Relaxed crystal structures

Ag16PdIn15Te24Se8 (P1), relaxed in r2SCAN+rVV10:
{"group": "P1", "cell": {"a": 12.756, "b": 14.032, "c": 14.206, "alpha": 102.28, "beta": 63.22, "gamma": 117.01}, "sites": [["Ag", "1a", 0.3686, 0.6181, 0.3818], ["Ag", "1a", 0.0107, 0.8749, 0.8643], ["Ag", "1a", 0.5002, 0.1127, 0.1288], ["Ag", "1a", 0.1346, 0.3808, 0.6174], ["Ag", "1a", 0.6356, 0.6178, 0.872], ["Ag", "1a", 0.264, 0.8716, 0.3677], ["Ag", "1a", 0.7498, 0.1125, 0.6279], ["Ag", "1a", 0.3891, 0.3771, 0.1134], ["Ag", "1a", 0.8747, 0.61, 0.3792], ["Ag", "1a", 0.5137, 0.877, 0.8635], ["Ag", "1a", 1.0006, 0.1108, 0.1262], ["Ag", "1a", 0.6419, 0.3766, 0.6089], ["Ag", "1a", 0.123, 0.6104, 0.8751], ["Ag", "1a", 0.7632, 0.8762, 0.3659], ["Ag", "1a", 0.2466, 0.1117, 0.6291], ["Ag", "1a", 0.8872, 0.3743, 0.114], ["Pd", "1a", 0.9908, 0.611, 0.615], ["In", "1a", 0.3656, 0.8696, 0.6226], ["In", "1a", 0.1215, 0.1174, 0.3678], ["In", "1a", 0.4943, 0.3736, 0.376], ["In", "1a", 0.2481, 0.6161, 0.1157], ["In", "1a", 0.6195, 0.8708, 0.1251], ["In", "1a", 0.3745, 0.1182, 0.8654], ["In", "1a", 0.7537, 0.3776, 0.8708], ["In", "1a", 0.4979, 0.618, 0.6163], ["In", "1a", 0.8728, 0.8685, 0.6288], ["In", "1a", 0.6218, 0.1164, 0.3668], ["In", "1a", 0.9915, 0.3738, 0.3766], ["In", "1a", 0.745, 0.6164, 0.1177], ["In", "1a", 0.1211, 0.8716, 0.1256], ["In", "1a", 0.8718, 0.1177, 0.8656], ["In", "1a", 0.2476, 0.374, 0.8741], ["Te", "1a", 0.3771, -0.0046, -0.0039], ["Te", "1a", 0.2308, 0.7363, 0.5029], ["Te", "1a", 0.3717, 0.7453, 0.7495], ["Te", "1a", 0.5047, 0.4956, 0.7445], ["Te", "1a", 0.3768, 0.2452, 0.2419], ["Te", "1a", 0.4955, 0.2439, 0.5001], ["Te", "1a", 0.6242, -0.0062, 0.4971], ["Te", "1a", 0.5039, 0.7438, 0.9892], ["Te", "1a", 0.6197, 0.7443, 0.2527], ["Te", "1a", 0.7517, 0.4945, 0.2463], ["Te", "1a", 0.6289, 0.2469, 0.7409], ["Te", "1a", 0.747, 0.2455, -0.0014], ["Te", "1a", 0.876, -0.0059, -0.0052], ["Te", "1a", 0.754, 0.745, 0.4929], ["Te", "1a", 0.8855, 0.738, 0.7427], ["Te", "1a", 1.0044, 0.5056, 0.7387], ["Te", "1a", 0.8767, 0.2427, 0.2407], ["Te", "1a", 0.9974, 0.2461, 0.5001], ["Te", "1a", 0.1273, -0.0065, 0.4948], ["Te", "1a", 1.0007, 0.744, 0.9926], ["Te", "1a", 0.1234, 0.7437, 0.2504], ["Te", "1a", 0.2503, 0.4942, 0.2468], ["Te", "1a", 0.1268, 0.2476, 0.741], ["Te", "1a", 0.2478, 0.245, -0.0008], ["Se", "1a", 0.2533, -0.0053, 0.7472], ["Se", "1a", 0.3782, 0.4968, 0.4961], ["Se", "1a", 0.5024, -0.0073, 0.2469], ["Se", "1a", 0.6304, 0.4955, -0.0054], ["Se", "1a", 0.7559, -0.0066, 0.7447], ["Se", "1a", 0.8811, 0.497, 0.4985], ["Se", "1a", 1.0044, -0.0058, 0.2462], ["Se", "1a", 0.1286, 0.4947, -0.0047]]}

Ag16In15OsTe24Se8 (P1), relaxed in r2SCAN+rVV10:
{"group": "P1", "cell": {"a": 12.758, "b": 13.971, "c": 14.273, "alpha": 102.33, "beta": 63.13, "gamma": 117.13}, "sites": [["Ag", "1a", 0.3686, 0.6181, 0.3818], ["Ag", "1a", 0.0131, 0.8726, 0.8602], ["Ag", "1a", 0.5021, 0.1129, 0.1305], ["Ag", "1a", 0.1343, 0.3842, 0.6156], ["Ag", "1a", 0.6392, 0.6185, 0.8723], ["Ag", "1a", 0.2621, 0.8704, 0.3725], ["Ag", "1a", 0.7488, 0.1073, 0.6284], ["Ag", "1a", 0.3906, 0.3755, 0.1141], ["Ag", "1a", 0.878, 0.6197, 0.3704], ["Ag", "1a", 0.5176, 0.8804, 0.8644], ["Ag", "1a", 1.0021, 0.1114, 0.1243], ["Ag", "1a", 0.652, 0.3838, 0.6135], ["Ag", "1a", 0.1279, 0.617, 0.8814], ["Ag", "1a", 0.7663, 0.8803, 0.3644], ["Ag", "1a", 0.2539, 0.1191, 0.6281], ["Ag", "1a", 0.8892, 0.373, 0.1134], ["Os", "1a", 0.9899, 0.6018, 0.6133], ["In", "1a", 0.3613, 0.8689, 0.6263], ["In", "1a", 0.1234, 0.12, 0.3687], ["In", "1a", 0.4965, 0.3755, 0.3781], ["In", "1a", 0.2532, 0.6176, 0.1138], ["In", "1a", 0.622, 0.8732, 0.1258], ["In", "1a", 0.3776, 0.121, 0.8647], ["In", "1a", 0.7564, 0.3797, 0.8721], ["In", "1a", 0.4995, 0.6201, 0.6168], ["In", "1a", 0.8796, 0.8669, 0.6262], ["In", "1a", 0.6221, 0.1177, 0.3686], ["In", "1a", 0.9951, 0.3762, 0.3753], ["In", "1a", 0.7446, 0.6176, 0.1192], ["In", "1a", 0.1245, 0.875, 0.1253], ["In", "1a", 0.8754, 0.1182, 0.8647], ["In", "1a", 0.2499, 0.3755, 0.8731], ["Te", "1a", 0.3807, -0.001, -0.0043], ["Te", "1a", 0.2212, 0.7294, 0.5086], ["Te", "1a", 0.3751, 0.7483, 0.751], ["Te", "1a", 0.5071, 0.4989, 0.7451], ["Te", "1a", 0.3797, 0.2468, 0.244], ["Te", "1a", 0.5051, 0.2514, 0.5024], ["Te", "1a", 0.6206, -0.0077, 0.4984], ["Te", "1a", 0.5094, 0.7464, 0.9884], ["Te", "1a", 0.6199, 0.7462, 0.2543], ["Te", "1a", 0.7528, 0.4938, 0.244], ["Te", "1a", 0.6346, 0.248, 0.7407], ["Te", "1a", 0.7494, 0.2454, -0.0022], ["Te", "1a", 0.879, -0.0068, -0.0074], ["Te", "1a", 0.7552, 0.7491, 0.4931], ["Te", "1a", 0.8925, 0.729, 0.7363], ["Te", "1a", 1.0108, 0.5142, 0.7412], ["Te", "1a", 0.8778, 0.2433, 0.2421], ["Te", "1a", 0.9958, 0.2472, 0.5011], ["Te", "1a", 0.1328, -0.0019, 0.4953], ["Te", "1a", 1.0006, 0.747, 0.9952], ["Te", "1a", 0.1306, 0.7473, 0.2477], ["Te", "1a", 0.2538, 0.4955, 0.2456], ["Te", "1a", 0.1289, 0.2522, 0.74], ["Te", "1a", 0.2501, 0.2473, -0.0014], ["Se", "1a", 0.2548, -0.0013, 0.7475], ["Se", "1a", 0.3805, 0.4991, 0.4968], ["Se", "1a", 0.5017, -0.0075, 0.2501], ["Se", "1a", 0.6315, 0.4965, -0.0044], ["Se", "1a", 0.7615, -0.0085, 0.7437], ["Se", "1a", 0.889, 0.5096, 0.4943], ["Se", "1a", 1.0079, -0.0023, 0.2463], ["Se", "1a", 0.1308, 0.4955, -0.0034]]}

Ag16In15TaTe24Se8 (P1), relaxed in r2SCAN+rVV10:
{"group": "P1", "cell": {"a": 12.784, "b": 14.067, "c": 14.232, "alpha": 102.31, "beta": 63.33, "gamma": 117.08}, "sites": [["Ag", "1a", 0.3686, 0.6181, 0.3818], ["Ag", "1a", 0.008, 0.8746, 0.8637], ["Ag", "1a", 0.4959, 0.1156, 0.132], ["Ag", "1a", 0.1336, 0.3839, 0.618], ["Ag", "1a", 0.6233, 0.617, 0.8836], ["Ag", "1a", 0.2606, 0.8771, 0.3673], ["Ag", "1a", 0.7465, 0.117, 0.6307], ["Ag", "1a", 0.3849, 0.3787, 0.1164], ["Ag", "1a", 0.8713, 0.6185, 0.3843], ["Ag", "1a", 0.5107, 0.881, 0.8663], ["Ag", "1a", 0.9963, 0.1137, 0.1281], ["Ag", "1a", 0.6372, 0.3827, 0.6181], ["Ag", "1a", 0.1238, 0.6171, 0.8807], ["Ag", "1a", 0.7615, 0.8808, 0.3659], ["Ag", "1a", 0.2473, 0.1184, 0.631], ["Ag", "1a", 0.8844, 0.3805, 0.1177], ["Ta", "1a", 0.9897, 0.6147, 0.6169], ["In", "1a", 0.3659, 0.8762, 0.627], ["In", "1a", 0.12, 0.1199, 0.3698], ["In", "1a", 0.4919, 0.3767, 0.3794], ["In", "1a", 0.2447, 0.62, 0.1179], ["In", "1a", 0.6177, 0.8755, 0.1277], ["In", "1a", 0.3684, 0.1202, 0.8691], ["In", "1a", 0.7446, 0.376, 0.8779], ["In", "1a", 0.4948, 0.6219, 0.6194], ["In", "1a", 0.8697, 0.8772, 0.6296], ["In", "1a", 0.6183, 0.1204, 0.3702], ["In", "1a", 0.9935, 0.3722, 0.3746], ["In", "1a", 0.7429, 0.62, 0.1219], ["In", "1a", 0.1176, 0.8752, 0.1276], ["In", "1a", 0.8697, 0.1209, 0.8697], ["In", "1a", 0.2437, 0.3762, 0.8765], ["Te", "1a", 0.3732, -0.0014, -0.0011], ["Te", "1a", 0.2357, 0.7426, 0.5013], ["Te", "1a", 0.3696, 0.7492, 0.7519], ["Te", "1a", 0.4997, 0.5007, 0.7495], ["Te", "1a", 0.3743, 0.2488, 0.2453], ["Te", "1a", 0.4963, 0.2499, 0.5036], ["Te", "1a", 0.6227, -0.0021, 0.4987], ["Te", "1a", 0.4994, 0.7488, 0.9936], ["Te", "1a", 0.6175, 0.7478, 0.254], ["Te", "1a", 0.7488, 0.4989, 0.2514], ["Te", "1a", 0.6233, 0.2487, 0.7453], ["Te", "1a", 0.7439, 0.2472, 0.0035], ["Te", "1a", 0.8738, -0.005, -0.0043], ["Te", "1a", 0.7493, 0.7508, 0.4959], ["Te", "1a", 0.872, 0.7393, 0.7455], ["Te", "1a", 0.9985, 0.5056, 0.7459], ["Te", "1a", 0.8726, 0.2456, 0.2425], ["Te", "1a", 0.995, 0.2476, 0.5026], ["Te", "1a", 0.1258, -0.0021, 0.498], ["Te", "1a", 0.997, 0.7469, 0.9953], ["Te", "1a", 0.1197, 0.7469, 0.2519], ["Te", "1a", 0.2491, 0.4981, 0.2476], ["Te", "1a", 0.1231, 0.2505, 0.7436], ["Te", "1a", 0.2439, 0.248, 0.0019], ["Se", "1a", 0.2492, -0.0021, 0.7491], ["Se", "1a", 0.3764, 0.4998, 0.4989], ["Se", "1a", 0.5006, -0.0032, 0.2495], ["Se", "1a", 0.6268, 0.4973, 0.0002], ["Se", "1a", 0.7522, -0.0009, 0.7488], ["Se", "1a", 0.8814, 0.4991, 0.4995], ["Se", "1a", 1.0027, -0.0016, 0.2481], ["Se", "1a", 0.1258, 0.4971, -0.0019]]}

Ag16CuIn15Te24Se8 (P1), relaxed in r2SCAN+rVV10:
{"group": "P1", "cell": {"a": 12.759, "b": 13.994, "c": 14.213, "alpha": 102.41, "beta": 63.06, "gamma": 117.08}, "sites": [["Ag", "1a", 0.3686, 0.6181, 0.3818], ["Ag", "1a", 0.008, 0.8707, 0.8603], ["Ag", "1a", 0.5022, 0.1128, 0.1273], ["Ag", "1a", 0.1361, 0.3811, 0.6176], ["Ag", "1a", 0.6393, 0.6177, 0.8709], ["Ag", "1a", 0.2661, 0.8701, 0.3677], ["Ag", "1a", 0.7501, 0.1103, 0.6275], ["Ag", "1a", 0.3909, 0.3768, 0.1127], ["Ag", "1a", 0.877, 0.6092, 0.3805], ["Ag", "1a", 0.5159, 0.8767, 0.862], ["Ag", "1a", 1.0015, 0.1124, 0.1269], ["Ag", "1a", 0.6485, 0.3801, 0.6078], ["Ag", "1a", 0.1211, 0.6072, 0.8721], ["Ag", "1a", 0.7642, 0.8767, 0.3644], ["Ag", "1a", 0.2501, 0.1114, 0.6275], ["Ag", "1a", 0.8894, 0.375, 0.1134], ["Cu", "1a", 0.9945, 0.6089, 0.614], ["In", "1a", 0.3639, 0.8664, 0.6217], ["In", "1a", 0.1224, 0.1169, 0.3677], ["In", "1a", 0.4965, 0.3738, 0.3754], ["In", "1a", 0.2503, 0.616, 0.1148], ["In", "1a", 0.6217, 0.8712, 0.1241], ["In", "1a", 0.375, 0.1169, 0.8639], ["In", "1a", 0.7564, 0.3765, 0.8688], ["In", "1a", 0.4993, 0.6181, 0.6157], ["In", "1a", 0.8744, 0.8655, 0.6275], ["In", "1a", 0.6227, 0.1164, 0.3666], ["In", "1a", 0.9919, 0.3759, 0.3794], ["In", "1a", 0.7467, 0.616, 0.1165], ["In", "1a", 0.1219, 0.8708, 0.1244], ["In", "1a", 0.8741, 0.1165, 0.865], ["In", "1a", 0.249, 0.3739, 0.8732], ["Te", "1a", 0.3787, -0.0048, -0.0049], ["Te", "1a", 0.2271, 0.7338, 0.504], ["Te", "1a", 0.3722, 0.7449, 0.7497], ["Te", "1a", 0.5068, 0.496, 0.7438], ["Te", "1a", 0.3782, 0.2452, 0.2415], ["Te", "1a", 0.4989, 0.2459, 0.5004], ["Te", "1a", 0.6234, -0.0073, 0.497], ["Te", "1a", 0.507, 0.744, 0.9877], ["Te", "1a", 0.6204, 0.744, 0.252], ["Te", "1a", 0.754, 0.4957, 0.246], ["Te", "1a", 0.63, 0.2461, 0.7396], ["Te", "1a", 0.7495, 0.2452, -0.0022], ["Te", "1a", 0.8792, -0.0062, -0.0056], ["Te", "1a", 0.7553, 0.7453, 0.4908], ["Te", "1a", 0.8893, 0.7327, 0.7362], ["Te", "1a", 1.004, 0.5054, 0.736], ["Te", "1a", 0.8783, 0.2448, 0.2422], ["Te", "1a", 0.998, 0.2457, 0.5008], ["Te", "1a", 0.1295, -0.0069, 0.4939], ["Te", "1a", 1.0024, 0.744, 0.9908], ["Te", "1a", 0.1253, 0.744, 0.2496], ["Te", "1a", 0.2516, 0.4939, 0.2463], ["Te", "1a", 0.1292, 0.2468, 0.7398], ["Te", "1a", 0.2495, 0.2451, -0.0015], ["Se", "1a", 0.2527, -0.0069, 0.7468], ["Se", "1a", 0.3792, 0.4968, 0.4954], ["Se", "1a", 0.5038, -0.0068, 0.246], ["Se", "1a", 0.6322, 0.4946, -0.0066], ["Se", "1a", 0.7588, -0.0078, 0.7435], ["Se", "1a", 0.8888, 0.5031, 0.5019], ["Se", "1a", 1.006, -0.0054, 0.2454], ["Se", "1a", 0.1308, 0.4957, -0.0058]]}

Ag16AuIn15Te24Se8 (P1), relaxed in r2SCAN+rVV10:
{"group": "P1", "cell": {"a": 12.781, "b": 14.025, "c": 14.253, "alpha": 102.43, "beta": 62.97, "gamma": 117.05}, "sites": [["Ag", "1a", 0.3686, 0.6181, 0.3818], ["Ag", "1a", 0.0109, 0.8745, 0.8613], ["Ag", "1a", 0.497, 0.1103, 0.1287], ["Ag", "1a", 0.1366, 0.3766, 0.6145], ["Ag", "1a", 0.6359, 0.6177, 0.869], ["Ag", "1a", 0.2634, 0.8723, 0.3666], ["Ag", "1a", 0.7492, 0.1108, 0.627], ["Ag", "1a", 0.3892, 0.3771, 0.1122], ["Ag", "1a", 0.875, 0.6108, 0.3725], ["Ag", "1a", 0.5131, 0.8755, 0.8617], ["Ag", "1a", 1.001, 0.1099, 0.1249], ["Ag", "1a", 0.6402, 0.375, 0.6081], ["Ag", "1a", 0.122, 0.6097, 0.8784], ["Ag", "1a", 0.7616, 0.8752, 0.3643], ["Ag", "1a", 0.2467, 0.1093, 0.6271], ["Ag", "1a", 0.8868, 0.3723, 0.1121], ["Au", "1a", 0.9882, 0.6001, 0.6159], ["In", "1a", 0.3656, 0.8678, 0.6215], ["In", "1a", 0.1196, 0.1168, 0.3669], ["In", "1a", 0.4941, 0.3723, 0.3735], ["In", "1a", 0.2488, 0.6151, 0.116], ["In", "1a", 0.6195, 0.8699, 0.1235], ["In", "1a", 0.3749, 0.1174, 0.8637], ["In", "1a", 0.752, 0.374, 0.8708], ["In", "1a", 0.4967, 0.6166, 0.6153], ["In", "1a", 0.8709, 0.8662, 0.6266], ["In", "1a", 0.6214, 0.1154, 0.3653], ["In", "1a", 0.9895, 0.3734, 0.3757], ["In", "1a", 0.7439, 0.615, 0.1142], ["In", "1a", 0.1202, 0.8706, 0.1239], ["In", "1a", 0.8707, 0.1156, 0.8647], ["In", "1a", 0.2466, 0.3727, 0.8736], ["Te", "1a", 0.3767, -0.0055, -0.0056], ["Te", "1a", 0.2332, 0.7387, 0.5002], ["Te", "1a", 0.3706, 0.744, 0.749], ["Te", "1a", 0.5037, 0.4945, 0.7432], ["Te", "1a", 0.3751, 0.2443, 0.2405], ["Te", "1a", 0.4947, 0.2431, 0.4979], ["Te", "1a", 0.6242, -0.0063, 0.4959], ["Te", "1a", 0.5041, 0.7434, 0.9878], ["Te", "1a", 0.6193, 0.7433, 0.2508], ["Te", "1a", 0.7506, 0.4933, 0.242], ["Te", "1a", 0.6293, 0.2465, 0.7392], ["Te", "1a", 0.7445, 0.2422, -0.001], ["Te", "1a", 0.8764, -0.0066, -0.0062], ["Te", "1a", 0.7525, 0.744, 0.4907], ["Te", "1a", 0.8856, 0.7388, 0.7409], ["Te", "1a", 1.0052, 0.4986, 0.7441], ["Te", "1a", 0.8765, 0.2416, 0.2392], ["Te", "1a", 0.996, 0.2463, 0.4993], ["Te", "1a", 0.1257, -0.0065, 0.4937], ["Te", "1a", 1.0002, 0.7444, 0.991], ["Te", "1a", 0.1246, 0.7445, 0.2485], ["Te", "1a", 0.25, 0.4937, 0.2475], ["Te", "1a", 0.1267, 0.2449, 0.7408], ["Te", "1a", 0.2482, 0.2445, -0.0018], ["Se", "1a", 0.2542, -0.0057, 0.7458], ["Se", "1a", 0.3782, 0.4958, 0.4944], ["Se", "1a", 0.5023, -0.008, 0.2455], ["Se", "1a", 0.63, 0.4946, -0.0089], ["Se", "1a", 0.7554, -0.0077, 0.7434], ["Se", "1a", 0.8773, 0.4964, 0.4926], ["Se", "1a", 1.0034, -0.0066, 0.2453], ["Se", "1a", 0.1291, 0.494, -0.0034]]}

Ag16In15NbTe24Se8 (P1), relaxed in r2SCAN+rVV10:
{"group": "P1", "cell": {"a": 12.784, "b": 14.061, "c": 14.237, "alpha": 102.29, "beta": 63.31, "gamma": 117.08}, "sites": [["Ag", "1a", 0.3686, 0.6181, 0.3818], ["Ag", "1a", 0.009, 0.8757, 0.8632], ["Ag", "1a", 0.4965, 0.1158, 0.1312], ["Ag", "1a", 0.133, 0.3841, 0.6177], ["Ag", "1a", 0.6249, 0.6176, 0.8815], ["Ag", "1a", 0.2608, 0.8771, 0.3672], ["Ag", "1a", 0.7473, 0.117, 0.6298], ["Ag", "1a", 0.3853, 0.3789, 0.1155], ["Ag", "1a", 0.8718, 0.6181, 0.3826], ["Ag", "1a", 0.511, 0.8808, 0.8658], ["Ag", "1a", 0.9971, 0.1135, 0.1274], ["Ag", "1a", 0.6374, 0.3818, 0.6164], ["Ag", "1a", 0.1241, 0.6169, 0.8806], ["Ag", "1a", 0.761, 0.8802, 0.3651], ["Ag", "1a", 0.247, 0.1178, 0.6305], ["Ag", "1a", 0.8847, 0.3805, 0.1167], ["Nb", "1a", 0.9888, 0.6137, 0.6151], ["In", "1a", 0.3667, 0.876, 0.6264], ["In", "1a", 0.1201, 0.12, 0.3691], ["In", "1a", 0.4922, 0.3765, 0.3783], ["In", "1a", 0.2451, 0.62, 0.1177], ["In", "1a", 0.6179, 0.8753, 0.127], ["In", "1a", 0.3696, 0.1204, 0.8682], ["In", "1a", 0.7453, 0.3764, 0.877], ["In", "1a", 0.495, 0.6214, 0.6186], ["In", "1a", 0.8695, 0.8767, 0.6287], ["In", "1a", 0.6186, 0.1201, 0.3691], ["In", "1a", 0.9934, 0.3718, 0.373], ["In", "1a", 0.7435, 0.6201, 0.1203], ["In", "1a", 0.1181, 0.8754, 0.1269], ["In", "1a", 0.8702, 0.1209, 0.8687], ["In", "1a", 0.244, 0.376, 0.8756], ["Te", "1a", 0.3738, -0.0014, -0.0019], ["Te", "1a", 0.2381, 0.7438, 0.5003], ["Te", "1a", 0.3702, 0.749, 0.7513], ["Te", "1a", 0.5002, 0.5001, 0.7484], ["Te", "1a", 0.3744, 0.2487, 0.2444], ["Te", "1a", 0.4959, 0.2491, 0.5024], ["Te", "1a", 0.6233, -0.002, 0.4981], ["Te", "1a", 0.4997, 0.7484, 0.993], ["Te", "1a", 0.6176, 0.7473, 0.2529], ["Te", "1a", 0.7489, 0.4989, 0.25], ["Te", "1a", 0.6244, 0.2491, 0.7444], ["Te", "1a", 0.7443, 0.2473, 0.0024], ["Te", "1a", 0.874, -0.0046, -0.0046], ["Te", "1a", 0.7496, 0.7504, 0.4949], ["Te", "1a", 0.8728, 0.7415, 0.7456], ["Te", "1a", 0.9988, 0.5054, 0.7467], ["Te", "1a", 0.8729, 0.2452, 0.2412], ["Te", "1a", 0.9955, 0.248, 0.5015], ["Te", "1a", 0.1254, -0.0021, 0.4974], ["Te", "1a", 0.9978, 0.7474, 0.9945], ["Te", "1a", 0.1203, 0.7473, 0.2512], ["Te", "1a", 0.2493, 0.498, 0.2472], ["Te", "1a", 0.1236, 0.2505, 0.7427], ["Te", "1a", 0.2445, 0.2478, 0.0009], ["Se", "1a", 0.2505, -0.0019, 0.7482], ["Se", "1a", 0.3765, 0.4993, 0.4983], ["Se", "1a", 0.5009, -0.0033, 0.2487], ["Se", "1a", 0.6271, 0.4974, -0.0011], ["Se", "1a", 0.7526, -0.0011, 0.7479], ["Se", "1a", 0.8798, 0.4968, 0.4959], ["Se", "1a", 1.0027, -0.0019, 0.2477], ["Se", "1a", 0.1266, 0.497, -0.0022]]}

Ag16PtIn15Te24Se8 (P1), relaxed in r2SCAN+rVV10:
{"group": "P1", "cell": {"a": 12.76, "b": 14.031, "c": 14.205, "alpha": 102.3, "beta": 63.25, "gamma": 117.04}, "sites": [["Ag", "1a", 0.3686, 0.6181, 0.3818], ["Ag", "1a", 0.0101, 0.875, 0.8643], ["Ag", "1a", 0.4994, 0.1134, 0.1295], ["Ag", "1a", 0.1346, 0.3813, 0.6173], ["Ag", "1a", 0.6337, 0.618, 0.8741], ["Ag", "1a", 0.2628, 0.8724, 0.3684], ["Ag", "1a", 0.7482, 0.1121, 0.6287], ["Ag", "1a", 0.388, 0.3774, 0.1141], ["Ag", "1a", 0.8741, 0.6115, 0.3802], ["Ag", "1a", 0.5126, 0.8776, 0.8641], ["Ag", "1a", 0.9989, 0.1117, 0.1271], ["Ag", "1a", 0.6408, 0.3778, 0.6111], ["Ag", "1a", 0.1221, 0.6114, 0.8755], ["Ag", "1a", 0.7629, 0.8771, 0.3663], ["Ag", "1a", 0.2467, 0.1136, 0.6297], ["Ag", "1a", 0.8867, 0.3752, 0.1146], ["Pt", "1a", 0.9905, 0.6119, 0.6156], ["In", "1a", 0.3642, 0.8701, 0.6234], ["In", "1a", 0.1207, 0.1178, 0.3685], ["In", "1a", 0.4937, 0.3741, 0.3767], ["In", "1a", 0.247, 0.6168, 0.1162], ["In", "1a", 0.6187, 0.8716, 0.1259], ["In", "1a", 0.373, 0.1186, 0.8661], ["In", "1a", 0.7521, 0.3778, 0.8716], ["In", "1a", 0.497, 0.6187, 0.6171], ["In", "1a", 0.8725, 0.8694, 0.6292], ["In", "1a", 0.6209, 0.1172, 0.3676], ["In", "1a", 0.9916, 0.3745, 0.3778], ["In", "1a", 0.7442, 0.617, 0.1188], ["In", "1a", 0.1203, 0.8723, 0.1261], ["In", "1a", 0.8709, 0.1182, 0.8666], ["In", "1a", 0.2466, 0.3745, 0.8749], ["Te", "1a", 0.3762, -0.0039, -0.0033], ["Te", "1a", 0.2296, 0.7358, 0.5029], ["Te", "1a", 0.3706, 0.7458, 0.7499], ["Te", "1a", 0.5036, 0.4966, 0.7457], ["Te", "1a", 0.3758, 0.2458, 0.2427], ["Te", "1a", 0.4958, 0.2453, 0.5009], ["Te", "1a", 0.6227, -0.0062, 0.4976], ["Te", "1a", 0.5028, 0.7446, 0.9902], ["Te", "1a", 0.6192, 0.7451, 0.2532], ["Te", "1a", 0.751, 0.495, 0.2474], ["Te", "1a", 0.6278, 0.247, 0.7416], ["Te", "1a", 0.7463, 0.2461, -0.0008], ["Te", "1a", 0.8751, -0.0058, -0.0048], ["Te", "1a", 0.753, 0.7458, 0.4938], ["Te", "1a", 0.8838, 0.7369, 0.7429], ["Te", "1a", 1.0035, 0.506, 0.7381], ["Te", "1a", 0.8758, 0.244, 0.2421], ["Te", "1a", 0.996, 0.246, 0.5013], ["Te", "1a", 0.1269, -0.0056, 0.4957], ["Te", "1a", 0.9996, 0.7444, 0.9932], ["Te", "1a", 0.1225, 0.7444, 0.251], ["Te", "1a", 0.2495, 0.495, 0.2472], ["Te", "1a", 0.1257, 0.2484, 0.7419], ["Te", "1a", 0.2465, 0.2454, 0], ["Se", "1a", 0.2522, -0.0047, 0.7475], ["Se", "1a", 0.3778, 0.4973, 0.4966], ["Se", "1a", 0.5015, -0.0066, 0.2477], ["Se", "1a", 0.6295, 0.4958, -0.0043], ["Se", "1a", 0.7551, -0.0064, 0.7456], ["Se", "1a", 0.8811, 0.4991, 0.5008], ["Se", "1a", 1.0039, -0.005, 0.2466], ["Se", "1a", 0.1278, 0.4954, -0.0044]]}

Ag16In15RuTe24Se8 (P1), relaxed in r2SCAN+rVV10:
{"group": "P1", "cell": {"a": 12.752, "b": 13.955, "c": 14.287, "alpha": 102.36, "beta": 63.1, "gamma": 117.14}, "sites": [["Ag", "1a", 0.3686, 0.6181, 0.3818], ["Ag", "1a", 0.0131, 0.8725, 0.8602], ["Ag", "1a", 0.503, 0.1127, 0.1304], ["Ag", "1a", 0.134, 0.3847, 0.616], ["Ag", "1a", 0.6406, 0.6184, 0.8708], ["Ag", "1a", 0.2628, 0.8699, 0.3726], ["Ag", "1a", 0.7496, 0.1068, 0.628], ["Ag", "1a", 0.3917, 0.375, 0.1134], ["Ag", "1a", 0.8791, 0.6186, 0.3694], ["Ag", "1a", 0.5187, 0.8804, 0.8641], ["Ag", "1a", 1.0035, 0.1116, 0.1244], ["Ag", "1a", 0.6562, 0.3846, 0.6107], ["Ag", "1a", 0.1292, 0.6171, 0.8825], ["Ag", "1a", 0.7663, 0.8799, 0.3646], ["Ag", "1a", 0.2549, 0.1191, 0.628], ["Ag", "1a", 0.8896, 0.3723, 0.113], ["Ru", "1a", 0.9908, 0.6008, 0.6147], ["In", "1a", 0.3612, 0.8679, 0.6264], ["In", "1a", 0.1238, 0.1202, 0.3687], ["In", "1a", 0.4972, 0.3755, 0.3779], ["In", "1a", 0.2546, 0.6176, 0.1138], ["In", "1a", 0.6231, 0.8731, 0.1253], ["In", "1a", 0.3791, 0.1209, 0.8638], ["In", "1a", 0.7571, 0.3796, 0.8719], ["In", "1a", 0.5004, 0.6197, 0.6165], ["In", "1a", 0.881, 0.8661, 0.625], ["In", "1a", 0.6226, 0.1174, 0.3684], ["In", "1a", 0.9955, 0.3771, 0.3752], ["In", "1a", 0.7454, 0.6177, 0.1187], ["In", "1a", 0.1257, 0.8753, 0.1251], ["In", "1a", 0.8764, 0.1179, 0.864], ["In", "1a", 0.2511, 0.3756, 0.8726], ["Te", "1a", 0.3819, -0.0007, -0.0048], ["Te", "1a", 0.2213, 0.7292, 0.509], ["Te", "1a", 0.3761, 0.7481, 0.7508], ["Te", "1a", 0.5084, 0.498, 0.7439], ["Te", "1a", 0.3803, 0.2467, 0.2438], ["Te", "1a", 0.506, 0.2515, 0.5021], ["Te", "1a", 0.6203, -0.0082, 0.4986], ["Te", "1a", 0.5108, 0.7462, 0.9877], ["Te", "1a", 0.6204, 0.7461, 0.2541], ["Te", "1a", 0.7534, 0.4935, 0.2432], ["Te", "1a", 0.6361, 0.2484, 0.7398], ["Te", "1a", 0.75, 0.245, -0.0028], ["Te", "1a", 0.8801, -0.0062, -0.0074], ["Te", "1a", 0.7562, 0.7486, 0.4923], ["Te", "1a", 0.894, 0.7293, 0.7356], ["Te", "1a", 1.0116, 0.5144, 0.7436], ["Te", "1a", 0.8786, 0.2431, 0.242], ["Te", "1a", 0.9963, 0.2477, 0.5007], ["Te", "1a", 0.1339, -0.0016, 0.4949], ["Te", "1a", 1.0016, 0.7475, 0.9952], ["Te", "1a", 0.1318, 0.7476, 0.2472], ["Te", "1a", 0.2549, 0.495, 0.2451], ["Te", "1a", 0.1299, 0.2524, 0.7395], ["Te", "1a", 0.2514, 0.247, -0.0023], ["Se", "1a", 0.2554, -0.0016, 0.7472], ["Se", "1a", 0.3809, 0.499, 0.4966], ["Se", "1a", 0.5023, -0.0078, 0.2498], ["Se", "1a", 0.6324, 0.4967, -0.005], ["Se", "1a", 0.7629, -0.0093, 0.7428], ["Se", "1a", 0.8918, 0.5106, 0.4925], ["Se", "1a", 1.0082, -0.0025, 0.2465], ["Se", "1a", 0.1318, 0.4952, -0.003]]}

Ag2In2Te3Se (C2), relaxed in r2SCANh:
{"group": "C2", "cell": {"a": 13.982, "b": 6.458, "c": 6.41, "beta": 116.58}, "sites": [["Ag", "4c", 0.1187, 0, 0.8563], ["In", "4c", 0.1223, 0.4803, 0.3815], ["Te", "2a", 0, 0.7354, 0], ["Te", "4c", 0.2503, 0.7365, 0.7543], ["Se", "2b", 0, 0.2488, 0.5]]}
